Relaxed structures from a DFT study of F on O's site in amorphous Ga2O3

They can include metastable forms and reference structures, such as a clean host or a free molecule. Learned potentials proposed many of the starting structures, and made any amorphous part.

A periodic cell (FGa72O107, charge +1), relaxed in r2SCAN:
180
Lattice="12.8044 0 0 0 12.8044 0 0 0 12.8044" pbc="T T T"
O 8.546 9.357 0.029
O 0.108 11.781 0.064
O 10.224 12.175 0.194
Ga 7.989 1.99 0.256
Ga 2.92 7.587 0.3
O 6.223 1.396 0.357
O 11.548 2.121 0.4
O 5.29 11.085 0.472
Ga 1.818 12.632 0.494
O 11.805 8.83 0.729
Ga 8.736 11.13 0.72
Ga 11.676 0.306 0.806
O 3.686 2.47 0.772
O 4.383 6.362 0.808
Ga 9.954 8.62 1.047
Ga 7.299 5.077 1.145
O 4.016 8.902 1.094
Ga 12.598 7.23 1.235
O 2.406 10.968 1.272
O 1.583 7.392 1.51
O 0.99 3.374 1.731
Ga 5.245 2.39 1.756
O 6.89 6.744 1.803
O 7.369 11.84 1.916
O 8.516 1.729 2.013
Ga 5.142 7.643 1.977
O 1.964 0.696 2.124
O 5.967 4.112 2.051
O 9.665 10.208 2.129
Ga 5.893 10.744 2.204
O 8.888 4.7 2.295
O 11.768 5.858 2.332
Ga 2.417 2.45 2.519
O 12.099 0.241 2.616
O 9.518 7.659 2.713
O 6.349 9.041 2.656
Ga 0.336 4.686 2.78
Ga 2.926 10.605 2.942
Ga 7.71 7.835 2.999
O 5.738 1.216 3.104
Ga 10.079 5.938 3.068
Ga 7.581 0.487 3.174
Ga 9.015 3.088 3.172
O 3.779 3.362 3.26
Ga 4.73 4.886 3.252
O 4.571 11.401 3.327
Ga 1.683 7.646 3.422
O 12.769 8.286 3.406
O 1.669 5.774 3.512
O 4.641 6.726 3.608
Ga 0.922 0.285 3.704
O 3.026 8.903 3.704
Ga 9.612 10.746 3.84
O 9.354 12.59 3.769
Ga 10.936 0.697 3.98
O 1.764 11.456 4.133
O 10.483 2.486 4.165
O 1.878 1.738 4.414
O 0.171 3.86 4.381
O 7.806 2.43 4.494
Ga 5.002 12.8 4.529
O 10.019 5.189 4.731
O 7.457 7.227 4.738
O 6.821 12.435 4.699
O 5.739 4.448 4.844
Ga 12.213 9.187 4.84
O 8.279 10.12 5.027
O 11.02 10.606 4.995
O 12.339 0.303 5.136
Ga 3.951 8.041 5.145
Ga 6.082 2.714 5.349
Ga 1.223 5.545 5.308
Ga 11.508 3.793 5.486
O 5.538 9.246 5.499
Ga 6.293 5.997 5.598
O 2.058 7.252 5.587
O 4.809 1.46 5.693
Ga 7.286 8.755 5.804
O 10.894 8.287 5.929
Ga 2.111 10.889 5.861
Ga 1.601 2.647 5.988
O 0.732 9.578 6.046
Ga 8.763 2.135 6.097
O 12.353 5.568 6.09
Ga 7.802 11.703 6.069
O 3.933 11.893 6.135
O 2.241 4.418 6.324
O 4.856 6.838 6.347
Ga 9.166 5.165 6.362
O 8.959 0.378 6.476
O 3.204 9.423 6.511
O 9.915 3.46 6.613
O 12.656 2.796 6.72
Ga 12.375 12.478 6.845
O 7.506 5.614 6.926
Ga 10.477 9.845 6.9
Ga 4.872 10.27 6.912
O 7.152 2.678 6.951
Ga 11.561 6.93 6.952
O 1.356 12.027 7.15
Ga 3.975 0.639 7.299
Ga 1.65 8.35 7.252
O 6.352 11.372 7.254
O 2.614 1.9 7.424
O 7.763 8.323 7.524
O 8.953 10.902 7.484
O 10.128 6.046 7.671
O 11.719 10.977 7.671
O 11.221 0.731 7.88
Ga 2.573 5.189 7.995
O 0.003 7.681 8.035
Ga 4.649 7.338 8.111
O 2.842 6.996 8.23
Ga 9.599 12.638 8.236
Ga 12.005 2.349 8.395
O 5.438 0.841 8.522
O 3.962 4.048 8.471
O 5.059 9.071 8.491
Ga 6.87 2.049 8.649
Ga 7.649 6.706 8.628
O 10.361 9.15 8.729
O 1.841 9.456 8.926
Ga 8.488 9.485 8.928
Ga 1.746 11.309 8.859
O 7.997 0.57 9.046
Ga 6.582 12.124 8.954
O 3.271 12.355 8.984
Ga 2.323 2.73 9.116
O 5.803 6.284 9.119
O 0.709 1.761 9.338
O 10.758 3.296 9.312
O 1.456 4.431 9.261
Ga 10.241 5.035 9.271
O 8.425 5.248 9.491
Ga 11.465 10.646 9.525
Ga 5.273 4.506 9.598
Ga 12.288 7.789 9.828
O 7.027 10.513 9.775
O 6.684 3.344 9.921
O 9.938 11.675 9.879
O 8.196 7.953 9.991
O 0.326 11.736 9.957
O 11.18 6.347 10.183
Ga 5.581 9.411 10.304
O 3.448 2.174 10.54
O 1.043 7.06 10.49
Ga 2.409 8.514 10.476
Ga 3.686 0.347 10.578
Ga 0.212 0.618 10.718
O 11.248 0.99 10.798
O 12.05 9.4 10.782
F 5.534 12.632 10.842
O 3.919 9.912 10.866
Ga 0.839 5.239 10.992
Ga 7.909 4.463 11.114
Ga 9.608 0.025 11.323
O 3.472 7.224 11.345
Ga 10.781 2.749 11.396
O 12.395 3.796 11.369
O 4.747 4.701 11.351
O 9.8 4.413 11.546
O 9.039 1.787 11.603
O 6.067 8.226 11.625
Ga 7.939 7.806 11.835
Ga 5.186 6.506 11.891
Ga 3.545 3.443 12.03
Ga 10.777 5.917 11.984
O 7.116 5.998 12.028
O 3.105 12.24 12.011
O 1.936 4.259 12.146
O 1.782 9.241 12.143
O 7.933 12.086 12.066
O 1.154 1.288 12.185
Ga 0.08 9.949 12.413
O 12.473 6.086 12.6
O 9.576 7.074 12.742
Ga 3.582 10.404 12.661
Ga 6.269 12.46 12.659
Ga 0.486 2.97 12.774
O 7.535 3.703 12.761

A periodic cell (FGa72O107, charge +1), relaxed in HSE06:
180
Lattice="12.8044 0 0 0 12.8044 0 0 0 12.8044" pbc="T T T"
O 8.55 9.347 0.029
O 0.108 11.763 0.09
O 10.227 12.17 0.199
Ga 7.993 2.001 0.268
Ga 2.924 7.6 0.302
O 6.242 1.391 0.369
O 11.557 2.108 0.401
O 5.296 11.1 0.479
Ga 1.814 12.622 0.497
O 11.801 8.812 0.719
Ga 8.743 11.116 0.719
Ga 11.678 0.297 0.813
O 3.698 2.467 0.757
O 4.382 6.371 0.801
Ga 9.952 8.607 1.043
O 4.024 8.902 1.094
Ga 7.3 5.067 1.158
Ga 12.602 7.216 1.21
O 2.427 10.972 1.284
O 1.58 7.383 1.502
O 0.994 3.386 1.729
Ga 5.239 2.384 1.762
O 6.882 6.728 1.807
O 7.379 11.82 1.918
O 8.511 1.732 2.026
Ga 5.138 7.634 1.981
O 1.952 0.7 2.121
O 5.973 4.101 2.059
O 9.666 10.194 2.13
Ga 5.896 10.736 2.202
O 8.891 4.69 2.308
O 11.773 5.862 2.321
Ga 2.407 2.449 2.519
O 12.097 0.247 2.623
O 6.353 9.031 2.642
O 9.505 7.639 2.695
Ga 0.336 4.691 2.781
Ga 7.704 7.821 2.994
Ga 2.934 10.609 2.955
O 5.742 1.192 3.087
Ga 10.087 5.931 3.061
Ga 7.582 0.471 3.159
Ga 9.008 3.083 3.189
O 3.792 3.346 3.23
Ga 4.738 4.873 3.259
O 4.584 11.391 3.337
Ga 1.674 7.652 3.411
O 12.774 8.302 3.418
O 1.655 5.786 3.52
O 4.635 6.71 3.6
Ga 0.919 0.285 3.706
O 3.022 8.898 3.7
Ga 9.613 10.742 3.837
O 9.361 12.584 3.769
Ga 10.936 0.697 3.986
O 1.783 11.469 4.144
O 10.476 2.48 4.173
O 1.855 1.756 4.405
O 0.156 3.879 4.38
Ga 5.021 0.001 4.521
O 7.798 2.458 4.514
O 10.031 5.202 4.73
O 7.444 7.236 4.734
O 6.836 12.446 4.697
O 5.726 4.45 4.862
Ga 12.217 9.188 4.855
O 8.276 10.125 5.027
O 11.011 10.591 4.998
O 12.337 0.286 5.137
Ga 3.935 8.044 5.149
Ga 1.218 5.557 5.312
Ga 6.084 2.725 5.379
Ga 11.505 3.803 5.489
O 5.531 9.244 5.499
Ga 6.29 6.004 5.598
O 2.058 7.257 5.593
O 4.82 1.456 5.689
Ga 7.279 8.764 5.796
O 10.908 8.293 5.949
Ga 2.113 10.893 5.871
Ga 1.595 2.654 5.987
Ga 8.756 2.144 6.105
O 12.356 5.575 6.1
O 0.738 9.581 6.053
Ga 7.812 11.711 6.064
O 3.936 11.894 6.149
O 2.227 4.422 6.326
O 4.857 6.849 6.34
Ga 9.176 5.178 6.356
O 8.952 0.391 6.482
O 3.203 9.427 6.508
O 9.909 3.471 6.602
O 12.652 2.799 6.714
Ga 12.374 12.473 6.849
O 7.517 5.627 6.91
Ga 10.474 9.851 6.904
Ga 4.873 10.271 6.906
O 7.149 2.68 6.97
Ga 11.567 6.934 6.966
O 6.36 11.367 7.24
O 1.351 12.02 7.159
Ga 3.975 0.639 7.298
Ga 1.653 8.354 7.259
O 2.618 1.904 7.417
O 7.753 8.326 7.515
O 8.954 10.915 7.479
O 10.136 6.043 7.67
O 11.714 10.979 7.675
O 11.222 0.729 7.876
Ga 2.575 5.184 7.996
O 0.005 7.69 8.046
Ga 4.645 7.343 8.102
O 2.845 6.988 8.219
Ga 9.6 12.643 8.236
Ga 12.002 2.349 8.386
O 5.441 0.83 8.515
O 3.963 4.051 8.472
O 5.05 9.074 8.489
Ga 7.644 6.707 8.621
Ga 6.864 2.046 8.662
O 10.339 9.171 8.729
O 1.855 9.457 8.935
Ga 8.473 9.484 8.914
Ga 1.742 11.309 8.869
Ga 6.59 12.121 8.932
O 7.993 0.57 9.041
O 3.255 12.367 8.997
Ga 2.322 2.724 9.113
O 5.8 6.282 9.095
O 0.705 1.762 9.328
O 10.769 3.304 9.304
O 1.465 4.423 9.261
Ga 10.237 5.034 9.269
O 8.425 5.257 9.489
Ga 11.453 10.642 9.524
Ga 5.272 4.515 9.593
Ga 12.309 7.777 9.841
O 7.015 10.514 9.76
O 6.683 3.357 9.916
O 9.945 11.693 9.879
O 8.185 7.956 9.979
O 0.321 11.737 9.961
O 11.18 6.349 10.174
Ga 5.575 9.412 10.299
O 3.44 2.17 10.537
O 1.054 7.044 10.496
Ga 2.411 8.524 10.491
Ga 3.679 0.345 10.589
Ga 0.205 0.623 10.706
O 11.246 0.995 10.801
O 12.06 9.397 10.771
O 3.923 9.912 10.881
F 5.527 12.654 10.856
Ga 0.842 5.222 10.992
Ga 7.907 4.475 11.113
Ga 9.613 0.023 11.334
O 4.737 4.71 11.34
Ga 10.784 2.746 11.4
O 12.395 3.788 11.376
O 3.475 7.239 11.35
O 9.801 4.412 11.527
O 9.048 1.78 11.627
O 6.069 8.221 11.607
Ga 7.938 7.805 11.821
Ga 5.184 6.511 11.893
Ga 3.547 3.441 12.023
Ga 10.771 5.917 11.967
O 7.111 6 12.023
O 3.099 12.238 12.017
O 1.934 4.239 12.138
O 7.941 12.074 12.07
O 1.141 1.271 12.182
O 1.776 9.238 12.152
Ga 0.075 9.943 12.413
O 12.463 6.077 12.585
O 9.576 7.074 12.722
Ga 3.596 10.413 12.672
Ga 6.282 12.463 12.657
Ga 0.487 2.956 12.775
O 7.551 3.714 12.763

A periodic cell (FGa72O107, charge -1), relaxed in r2SCAN:
180
Lattice="12.8044 0 0 0 12.8044 0 0 0 12.8044" pbc="T T T"
Ga 0.436 2.985 0.044
O 0.061 11.783 0.116
Ga 7.979 1.888 0.221
O 10.14 12.226 0.176
Ga 2.922 7.651 0.315
O 6.228 1.328 0.42
O 11.484 2.138 0.449
O 5.296 11.223 0.393
Ga 1.788 12.636 0.519
O 11.795 8.857 0.747
Ga 8.61 11.219 0.685
Ga 11.619 0.31 0.823
O 4.379 6.421 0.84
O 3.69 2.544 0.899
Ga 9.933 8.703 1.022
Ga 7.293 5.098 1.128
O 4.03 8.964 1.101
Ga 12.595 7.272 1.286
O 2.403 10.988 1.32
O 1.588 7.442 1.527
Ga 5.361 2.417 1.662
O 0.948 3.366 1.794
O 6.904 6.783 1.811
O 8.579 1.725 1.978
O 5.871 4.198 1.966
Ga 5.158 7.71 1.983
O 1.976 0.725 2.143
O 9.667 10.277 2.07
Ga 5.895 10.858 2.101
O 7.433 11.851 2.051
O 8.897 4.73 2.288
O 11.773 5.889 2.374
O 12.101 0.227 2.632
Ga 2.45 2.489 2.564
O 6.351 9.128 2.61
O 9.512 7.715 2.705
Ga 0.363 4.722 2.822
Ga 7.698 7.908 3.002
Ga 2.962 10.658 2.98
Ga 9.117 3.093 3.114
Ga 10.064 5.989 3.07
Ga 7.617 0.558 3.191
O 5.827 1.552 3.242
Ga 4.686 4.951 3.224
O 4.609 11.495 3.32
O 3.515 3.634 3.45
Ga 1.707 7.721 3.433
O 12.789 8.351 3.401
O 1.639 5.867 3.54
O 4.646 6.796 3.612
Ga 0.943 0.297 3.719
O 3.05 8.963 3.754
Ga 9.63 10.767 3.791
O 9.385 12.62 3.817
Ga 10.968 0.722 4.016
O 10.623 2.55 4.074
O 1.814 11.493 4.194
O 1.874 1.746 4.438
O 0.243 3.913 4.44
O 7.939 2.446 4.452
O 5.821 4.426 4.719
O 10.052 5.239 4.735
O 7.448 7.254 4.729
O 6.841 12.544 4.715
Ga 4.99 12.65 4.759
Ga 12.24 9.221 4.855
Ga 6.031 2.593 5.008
O 8.277 10.119 4.955
O 11.025 10.611 4.972
O 12.364 0.3 5.169
Ga 3.982 8.038 5.181
Ga 1.253 5.599 5.34
Ga 11.527 3.811 5.48
Ga 6.321 5.95 5.557
O 2.088 7.295 5.62
O 5.526 9.219 5.571
O 4.764 1.432 5.705
Ga 7.295 8.778 5.822
O 10.934 8.302 5.948
Ga 2.153 10.894 5.925
Ga 1.595 2.708 5.977
Ga 7.903 11.72 5.991
Ga 8.704 2.163 6.13
O 12.374 5.602 6.12
O 0.762 9.595 6.061
O 3.938 11.879 6.228
O 4.857 6.737 6.327
O 2.229 4.464 6.381
Ga 9.193 5.18 6.359
O 9.02 0.407 6.456
O 9.918 3.465 6.588
O 3.23 9.418 6.598
O 12.64 2.816 6.73
O 7.076 2.636 6.875
O 7.528 5.611 6.909
Ga 10.52 9.852 6.916
Ga 12.418 12.488 6.888
Ga 11.582 6.952 6.99
Ga 4.915 10.191 7.098
O 6.487 11.288 7.103
O 1.396 12.034 7.209
Ga 1.684 8.382 7.3
Ga 3.891 0.674 7.387
O 2.573 1.976 7.426
O 9.027 10.904 7.438
O 7.864 8.295 7.503
O 10.146 6.048 7.69
O 11.771 10.967 7.684
O 11.239 0.721 7.916
Ga 2.524 5.146 8.081
Ga 4.66 7.141 8.113
O 0.023 7.722 8.07
Ga 9.588 12.634 8.22
O 2.835 6.959 8.268
Ga 11.999 2.36 8.404
O 5.414 0.823 8.535
O 5.23 8.797 8.497
Ga 6.849 2.01 8.583
O 3.929 4.022 8.552
Ga 7.645 6.669 8.632
O 10.39 9.158 8.754
F 4.723 11.145 8.799
Ga 6.505 12.022 8.818
Ga 8.515 9.452 8.929
O 7.951 0.507 8.984
O 1.88 9.526 8.978
Ga 1.805 11.409 8.977
O 5.833 6.144 9.139
Ga 2.331 2.65 9.206
O 2.993 12.802 9.164
O 10.764 3.312 9.336
Ga 10.239 5.046 9.297
O 0.667 1.788 9.382
O 1.437 4.398 9.357
O 8.42 5.199 9.5
Ga 11.486 10.676 9.542
Ga 5.264 4.404 9.674
O 7.085 10.473 9.756
O 6.692 3.26 9.933
Ga 12.288 7.811 9.862
O 9.939 11.689 9.873
O 8.218 7.904 9.986
O 0.293 11.748 9.997
O 11.172 6.367 10.204
Ga 5.59 9.382 10.259
O 1.039 7.072 10.514
Ga 2.433 8.531 10.505
Ga 3.978 0.351 10.72
O 3.445 2.216 10.674
Ga 0.225 0.631 10.758
O 11.252 0.999 10.848
O 12.04 9.416 10.811
O 3.94 9.828 10.916
Ga 0.841 5.253 11.049
Ga 7.911 4.404 11.137
Ga 9.566 0.056 11.284
Ga 10.774 2.761 11.421
O 12.374 3.827 11.44
O 4.764 4.684 11.427
O 3.451 7.192 11.371
O 9.02 1.836 11.535
O 9.798 4.44 11.58
O 6.075 8.194 11.612
Ga 7.932 7.809 11.832
Ga 5.176 6.501 11.917
O 2.921 12.166 11.934
Ga 10.765 5.95 12.008
Ga 3.503 3.466 12.101
O 7.132 5.965 12.061
O 7.82 12.265 12.068
Ga 5.973 12.611 12.098
O 1.773 9.243 12.172
O 1.099 1.316 12.259
O 1.91 4.308 12.252
Ga 0.079 9.965 12.434
O 12.453 6.14 12.636
O 9.566 7.136 12.738
Ga 3.591 10.471 12.667
O 7.544 3.65 12.799
O 8.518 9.427 12.789

A periodic cell (FGa72O107, charge -1), relaxed in HSE06:
180
Lattice="12.8044 0 0 0 12.8044 0 0 0 12.8044" pbc="T T T"
Ga 0.438 2.972 0.043
O 0.064 11.768 0.134
Ga 7.988 1.907 0.234
O 10.146 12.22 0.182
Ga 2.923 7.665 0.318
O 6.244 1.338 0.42
O 11.494 2.126 0.447
O 5.308 11.229 0.41
Ga 1.788 12.629 0.521
O 11.79 8.844 0.738
Ga 8.616 11.21 0.688
Ga 11.625 0.303 0.826
O 4.378 6.433 0.834
O 3.701 2.546 0.89
Ga 9.929 8.694 1.023
Ga 7.293 5.098 1.132
O 4.034 8.966 1.104
Ga 12.597 7.261 1.261
O 2.425 10.995 1.33
O 1.583 7.437 1.523
Ga 5.363 2.419 1.662
O 0.953 3.382 1.786
O 6.895 6.776 1.815
O 8.579 1.73 1.987
O 5.873 4.198 1.964
Ga 5.154 7.707 1.986
O 1.967 0.732 2.14
O 9.661 10.264 2.077
Ga 5.904 10.854 2.114
O 7.44 11.846 2.055
O 8.9 4.725 2.297
O 11.778 5.894 2.363
O 12.102 0.232 2.635
Ga 2.444 2.494 2.556
O 6.355 9.121 2.605
O 9.498 7.698 2.691
Ga 0.364 4.729 2.821
Ga 7.691 7.894 3.001
Ga 2.969 10.661 2.991
Ga 9.115 3.091 3.126
Ga 10.071 5.983 3.064
Ga 7.617 0.556 3.188
O 5.845 1.56 3.235
Ga 4.693 4.947 3.226
O 4.619 11.488 3.333
O 3.527 3.626 3.426
Ga 1.696 7.726 3.424
O 12.791 8.366 3.413
O 1.627 5.879 3.546
O 4.639 6.79 3.605
Ga 0.943 0.299 3.72
O 3.042 8.96 3.752
Ga 9.624 10.767 3.793
O 9.389 12.619 3.821
Ga 10.97 0.722 4.015
O 10.621 2.546 4.076
O 1.829 11.504 4.202
O 1.852 1.761 4.431
O 0.23 3.931 4.436
O 7.938 2.456 4.462
O 5.819 4.425 4.723
O 10.061 5.248 4.733
O 7.433 7.261 4.727
O 6.845 12.547 4.714
Ga 4.999 12.633 4.779
Ga 12.238 9.221 4.869
Ga 6.031 2.588 4.999
O 8.27 10.124 4.96
O 11.011 10.596 4.976
O 12.36 0.284 5.167
Ga 3.972 8.036 5.18
Ga 1.25 5.605 5.342
Ga 11.526 3.814 5.478
Ga 6.322 5.947 5.56
O 2.092 7.297 5.626
O 5.515 9.216 5.578
O 4.771 1.424 5.697
Ga 7.284 8.783 5.817
Ga 2.149 10.894 5.932
Ga 1.593 2.708 5.981
O 10.944 8.306 5.969
Ga 7.902 11.726 5.995
Ga 8.695 2.169 6.136
O 12.378 5.609 6.125
O 0.765 9.594 6.066
O 3.936 11.882 6.238
O 4.864 6.743 6.32
O 2.216 4.463 6.38
Ga 9.207 5.187 6.356
O 9.008 0.416 6.462
O 9.914 3.47 6.573
O 3.226 9.424 6.599
O 12.638 2.815 6.723
O 7.073 2.635 6.882
O 7.543 5.62 6.896
Ga 10.51 9.858 6.92
Ga 12.412 12.482 6.888
Ga 11.59 6.953 7.001
Ga 4.91 10.187 7.104
O 6.481 11.289 7.099
O 1.387 12.025 7.214
Ga 1.688 8.382 7.304
Ga 3.894 0.673 7.39
O 2.577 1.975 7.425
O 9.022 10.915 7.434
O 7.848 8.297 7.498
O 10.158 6.041 7.688
O 11.762 10.968 7.686
O 11.236 0.72 7.909
Ga 2.527 5.138 8.079
Ga 4.657 7.143 8.102
O 0.026 7.727 8.079
Ga 9.583 12.638 8.221
O 2.839 6.947 8.255
Ga 11.997 2.357 8.395
O 5.413 0.821 8.531
O 5.213 8.799 8.502
Ga 6.842 2.01 8.585
O 3.929 4.023 8.554
Ga 7.642 6.668 8.626
O 10.366 9.178 8.753
F 4.726 11.144 8.801
Ga 6.505 12.022 8.811
Ga 8.499 9.448 8.92
O 7.942 0.508 8.979
O 1.892 9.526 8.988
Ga 1.796 11.409 8.979
O 5.833 6.142 9.115
Ga 2.33 2.645 9.205
O 2.993 12.792 9.166
O 10.777 3.319 9.327
Ga 10.239 5.045 9.298
O 0.664 1.787 9.374
O 1.444 4.389 9.354
O 8.423 5.209 9.498
Ga 11.472 10.672 9.54
Ga 5.265 4.413 9.667
O 7.077 10.47 9.744
O 6.694 3.275 9.921
Ga 12.312 7.798 9.873
O 9.945 11.707 9.873
O 8.208 7.904 9.978
O 0.287 11.749 9.999
O 11.172 6.372 10.196
Ga 5.585 9.383 10.258
O 1.052 7.054 10.519
Ga 2.437 8.545 10.521
Ga 3.975 0.347 10.72
Ga 0.219 0.634 10.747
O 3.442 2.212 10.669
O 12.05 9.412 10.799
O 11.25 1.002 10.85
O 3.946 9.832 10.936
Ga 0.844 5.236 11.045
Ga 7.911 4.418 11.134
Ga 9.57 0.053 11.297
Ga 10.779 2.758 11.423
O 12.375 3.819 11.444
O 4.755 4.693 11.415
O 3.454 7.21 11.378
O 9.029 1.828 11.556
O 9.802 4.439 11.561
O 6.078 8.187 11.597
Ga 7.932 7.81 11.822
Ga 5.172 6.506 11.921
Ga 10.759 5.954 11.993
O 2.934 12.171 11.95
Ga 3.508 3.462 12.093
O 7.128 5.967 12.061
O 7.829 12.248 12.07
Ga 5.989 12.611 12.111
O 1.91 4.287 12.239
O 1.763 9.238 12.179
O 1.089 1.3 12.255
Ga 0.072 9.96 12.431
O 12.443 6.133 12.621
O 9.565 7.137 12.723
Ga 3.612 10.484 12.681
O 7.561 3.664 12.797
O 8.519 9.418 12.795
